Relaxed surfaces of PtSn (P63/mmc)

Miller indices refer to the conventional cell with roughly a = 4.1 Å, c = 5.4 Å. A slab's termination, or an adsorbate's site, needn't be the most stable one. Unless it was free, the lattice is the bulk crystal's, which may come from another functional.

A (11-20) slab (8 Pt and 8 Sn atoms), relaxed in RPBE:
16
Lattice="5.5433 0 0 0 7.301 0 0 0 20.6028" pbc="T T F"
Sn 4.157 2.337 7.068
Sn 1.386 4.964 7.068
Pt 0 0 7.394
Pt 2.772 0 7.394
Pt 0 3.65 9.135
Pt 2.772 3.65 9.135
Sn 1.386 1.244 9.337
Sn 4.157 6.057 9.337
Sn 4.157 2.406 11.266
Sn 1.386 4.895 11.266
Pt 0 0 11.468
Pt 2.772 0 11.468
Pt 0 3.65 13.209
Pt 2.772 3.65 13.209
Sn 1.386 1.314 13.534
Sn 4.157 5.987 13.534

A (11-20) slab with H added as an adsorbate (1 H, 8 Pt and 8 Sn atoms), relaxed in RPBE with the first 8 atoms held:
17
Lattice="5.5433 0 0 0 7.301 0 0 0 20.6028" pbc="T T F"
Sn 4.157 2.337 5.818
Sn 1.386 4.964 5.818
Pt 0 0 6.144
Pt 2.772 0 6.144
Pt 0 3.65 7.885
Pt 2.772 3.65 7.885
Sn 1.386 1.244 8.087
Sn 4.157 6.057 8.087
Sn 1.387 4.92 9.994
Sn 4.157 2.447 10.078
Pt 2.773 0.02 10.209
Pt 5.542 0.02 10.209
Pt 2.792 3.78 12.056
Pt 5.523 3.782 12.054
Sn 1.386 1.349 12.257
Sn 4.157 6.148 12.356
H 1.386 4.355 12.951

A (11-20) slab with H added as an adsorbate (1 H, 8 Pt and 8 Sn atoms), relaxed in RPBE with the first 8 atoms held:
17
Lattice="5.5433 0 0 0 7.301 0 0 0 20.6028" pbc="T T F"
Sn 4.157 2.337 5.818
Sn 1.386 4.964 5.818
Pt 0 0 6.144
Pt 2.772 0 6.144
Pt 0 3.65 7.885
Pt 2.772 3.65 7.885
Sn 1.386 1.244 8.087
Sn 4.157 6.057 8.087
Sn 4.148 2.425 10.046
Sn 1.396 4.876 10.046
Pt 2.772 0 10.188
Pt 0 0 10.259
Pt 2.772 3.65 12.017
Pt 0 3.65 12.09
Sn 1.4 1.284 12.305
Sn 4.143 6.016 12.305
H 0 3.65 13.688

A (11-20) slab with CO added as an adsorbate (1 C, 1 O, 8 Pt and 8 Sn atoms), relaxed in RPBE with the first 8 atoms held:
18
Lattice="5.5433 0 0 0 7.301 0 0 0 20.6028" pbc="T T F"
Sn 4.157 2.337 5.818
Sn 1.386 4.964 5.818
Pt 0 0 6.144
Pt 2.772 0 6.144
Pt 0 3.65 7.885
Pt 2.772 3.65 7.885
Sn 1.386 1.244 8.087
Sn 4.157 6.057 8.087
Sn 4.156 2.381 9.998
Sn 1.385 4.846 10.081
Pt 0 7.277 10.189
Pt 2.772 7.276 10.19
Pt 0.027 3.474 12.176
Pt 2.744 3.477 12.178
Sn 4.159 5.997 12.26
Sn 1.386 1.04 12.38
C 4.157 2.973 13.563
O 4.159 2.61 14.688

A (11-20) slab with CO added as an adsorbate (1 C, 1 O, 8 Pt and 8 Sn atoms), relaxed in RPBE with the first 8 atoms held:
18
Lattice="5.5433 0 0 0 7.301 0 0 0 20.6028" pbc="T T F"
Sn 4.157 2.337 5.818
Sn 1.386 4.964 5.818
Pt 0 0 6.144
Pt 2.772 0 6.144
Pt 0 3.65 7.885
Pt 2.772 3.65 7.885
Sn 1.386 1.244 8.087
Sn 4.157 6.057 8.087
Sn 4.219 2.46 10.086
Sn 1.289 4.833 10.111
Pt 2.77 7.277 10.127
Pt 0.001 0.02 10.237
Pt 2.78 3.653 11.997
Sn 1.507 1.215 12.272
Pt 0.011 3.627 12.325
Sn 4.096 6.068 12.266
C 5.434 3.501 14.224
O 5.346 3.45 15.378
